Relaxed point defects in TaZr3N4 (Pm-3m)

Each is one defect in a periodic cell, named by the atoms that it adds and removes. Nearby atoms may have rearranged, and its site needn't be the most stable one. Unless it was free, the lattice is the bulk crystal's, which may come from another functional.

One N vacancy (N35Ta9Zr27), relaxed in r2SCAN:
71
Lattice="0 9.0693 4.5347 9.0693 -4.5347 0 4.5347 0 -9.0693" pbc="T T T"
Ta 4.551 0.001 -9.057
N 11.332 -2.268 -6.8
Zr 9.055 -2.249 -6.809
N 4.51 -0.003 -6.776
Zr 6.802 0.003 -6.842
N 9.096 0 -6.779
Zr 11.351 0.001 -6.808
Zr 4.545 2.257 -6.807
N 6.805 2.28 -6.787
Zr 6.8 -2.262 -4.537
N 9.069 -2.267 -4.535
Zr 11.338 -2.272 -4.532
N 2.272 0.007 -4.524
Ta 4.535 0 -4.535
N 6.797 -0.007 -4.546
Ta 9.07 0.03 -4.528
N 11.334 -0.002 -4.536
Zr 6.813 2.247 -4.536
N 4.543 2.267 -4.529
N 9.067 2.292 -4.548
Zr 11.328 2.27 -4.531
Ta 4.531 4.535 -4.546
Ta 9.019 4.54 -4.507
N 11.297 4.536 -4.546
N 6.764 4.552 -4.537
N 4.514 6.777 -4.532
N 9.089 6.775 -4.536
Zr 6.807 6.851 -4.534
N 6.806 -2.267 -2.269
Zr 9.083 -2.285 -2.26
N 4.559 0.003 -2.293
N 9.063 -0.013 -2.274
Zr 11.328 -0.003 -2.263
N 2.27 2.277 -2.281
Zr 4.523 2.26 -2.255
N 6.789 2.268 -2.272
Zr 9.069 2.267 -2.267
N 11.35 2.266 -2.263
N 4.535 4.535 -2.267
Zr 6.811 4.538 -2.271
N 9.076 4.548 -2.26
Zr 11.33 4.533 -2.293
Zr 4.547 6.809 -2.279
N 6.8 6.793 -2.253
Zr 2.268 -0.003 -2.227
Zr 6.808 0.002 -2.242
Zr 6.802 -2.267 0
N 9.049 -2.241 0.001
Ta 4.518 -0.001 -0.013
N 6.841 -0.002 0.011
Ta 9.12 -0.006 -0.028
Zr 2.262 2.219 -0.001
N 9.071 2.243 0.014
N 4.555 2.292 -0.002
Zr 6.811 2.265 -0.003
N 2.305 4.517 0.002
Ta 4.538 4.534 0.011
N 6.805 4.536 0.001
Ta 9.069 4.504 -0.006
Zr 2.256 6.823 0.001
N 4.526 6.803 -0.005
N 9.078 0.004 2.249
Zr 4.527 2.252 2.248
N 9.043 4.535 2.244
N 6.802 2.267 2.267
Zr 9.077 2.282 2.287
Zr 2.267 4.535 2.267
N 4.526 4.53 2.286
Zr 6.788 4.534 2.274
N 2.264 6.789 2.253
Zr 4.524 6.812 2.272
